Relaxed surfaces of Rh (Amm2)

Miller indices refer to the conventional cell with roughly a = 34.5 Å, b = 2.7 Å, c = 13.9 Å. A slab's termination, or an adsorbate's site, needn't be the most stable one. Unless it was free, the lattice is the bulk crystal's, which may come from another functional.

A (100) slab (Rh92), relaxed in PBEsol:
92
Lattice="2.6694 0 0 0 13.874 0 0 0 48.7946" pbc="T T F"
Rh 0 0.117 7.167
Rh 0 1.58 9.105
Rh 1.335 13.002 9.103
Rh 1.335 3.838 9.16
Rh 0 6.132 9.166
Rh 1.335 8.432 9.168
Rh 0 10.717 9.156
Rh 1.335 2.269 11.286
Rh 0 4.583 11.309
Rh 1.335 6.895 11.311
Rh 0 9.209 11.311
Rh 1.335 11.522 11.299
Rh 0 13.833 11.276
Rh 1.335 0.739 13.457
Rh 0 3.054 13.481
Rh 1.335 5.355 13.475
Rh 0 7.666 13.475
Rh 1.335 9.973 13.48
Rh 0 12.294 13.457
Rh 0 1.499 15.654
Rh 1.335 3.814 15.664
Rh 0 6.128 15.668
Rh 1.335 8.442 15.665
Rh 0 10.758 15.658
Rh 1.335 13.066 15.652
Rh 1.335 2.272 17.843
Rh 0 4.586 17.846
Rh 1.335 6.902 17.846
Rh 0 9.214 17.848
Rh 1.335 11.525 17.845
Rh 0 13.835 17.841
Rh 1.335 0.734 20.028
Rh 0 3.047 20.031
Rh 1.335 5.358 20.032
Rh 0 7.671 20.031
Rh 1.335 9.984 20.031
Rh 0 12.296 20.029
Rh 0 1.503 22.207
Rh 1.335 3.816 22.209
Rh 0 6.13 22.209
Rh 1.335 8.443 22.208
Rh 0 10.755 22.208
Rh 1.335 13.066 22.206
Rh 1.335 2.275 24.397
Rh 0 4.587 24.397
Rh 1.335 6.899 24.398
Rh 0 9.212 24.398
Rh 1.335 11.524 24.397
Rh 0 13.836 24.396
Rh 0 1.506 26.586
Rh 1.335 3.818 26.587
Rh 0 6.129 26.588
Rh 1.335 8.441 26.588
Rh 0 10.753 26.586
Rh 1.335 13.068 26.586
Rh 1.335 0.734 28.764
Rh 0 3.047 28.764
Rh 1.335 5.359 28.766
Rh 0 7.671 28.767
Rh 1.335 9.984 28.764
Rh 0 12.295 28.762
Rh 1.335 2.277 30.947
Rh 0 4.588 30.95
Rh 1.335 11.523 30.948
Rh 0 13.839 30.949
Rh 1.335 6.898 30.953
Rh 0 9.209 30.952
Rh 0 1.505 33.13
Rh 1.335 3.821 33.136
Rh 0 6.129 33.143
Rh 1.335 8.436 33.14
Rh 0 10.751 33.13
Rh 1.335 13.065 33.127
Rh 1.335 0.729 35.32
Rh 0 3.036 35.314
Rh 1.335 5.357 35.338
Rh 0 7.676 35.338
Rh 1.335 9.991 35.313
Rh 0 12.292 35.32
Rh 1.335 2.272 37.483
Rh 0 4.585 37.496
Rh 1.335 6.896 37.519
Rh 0 9.207 37.509
Rh 1.335 11.52 37.486
Rh 0 13.832 37.484
Rh 0 1.495 39.626
Rh 1.335 3.78 39.639
Rh 0 10.775 39.634
Rh 1.335 13.069 39.628
Rh 0 6.065 39.691
Rh 1.335 8.517 39.69
Rh 1.335 7.054 41.628

A (100) slab (Rh46), relaxed in PBEsol with the first 33 atoms held:
46
Lattice="2.6694 0 0 1.3347 6.937 0 0 0 46.8662" pbc="T T F"
Rh 1.335 0.745 13.477
Rh 2.669 3.049 13.484
Rh 1.335 5.355 13.457
Rh 2.669 1.504 15.666
Rh 1.335 3.821 15.661
Rh 2.669 6.129 15.654
Rh 1.335 2.278 17.847
Rh 2.669 4.589 17.846
Rh 1.335 6.901 17.84
Rh 1.335 0.736 20.029
Rh 2.669 3.049 20.033
Rh 1.335 5.361 20.029
Rh 2.669 1.508 22.207
Rh 1.335 3.821 22.209
Rh 2.669 6.133 22.207
Rh 1.335 2.278 24.397
Rh 2.669 4.591 24.397
Rh 1.335 6.902 24.397
Rh 2.669 1.508 26.588
Rh 1.335 3.821 26.585
Rh 2.669 6.133 26.588
Rh 1.335 0.736 28.766
Rh 2.669 3.049 28.762
Rh 1.335 5.361 28.765
Rh 1.335 2.278 30.947
Rh 2.669 4.589 30.949
Rh 1.335 6.901 30.954
Rh 2.669 1.504 33.128
Rh 1.335 3.821 33.134
Rh 2.669 6.129 33.14
Rh 1.335 0.745 35.318
Rh 2.669 3.049 35.311
Rh 1.335 5.355 35.338
Rh 2.669 0.107 7.164
Rh 2.669 1.563 9.112
Rh 2.669 6.079 9.116
Rh 1.335 3.806 9.155
Rh 1.335 2.269 11.292
Rh 2.669 4.585 11.301
Rh 1.335 6.898 11.291
Rh 1.335 2.278 37.488
Rh 2.669 4.587 37.495
Rh 1.335 6.904 37.488
Rh 2.669 1.507 39.631
Rh 1.335 3.819 39.636
Rh 2.669 6.133 39.632
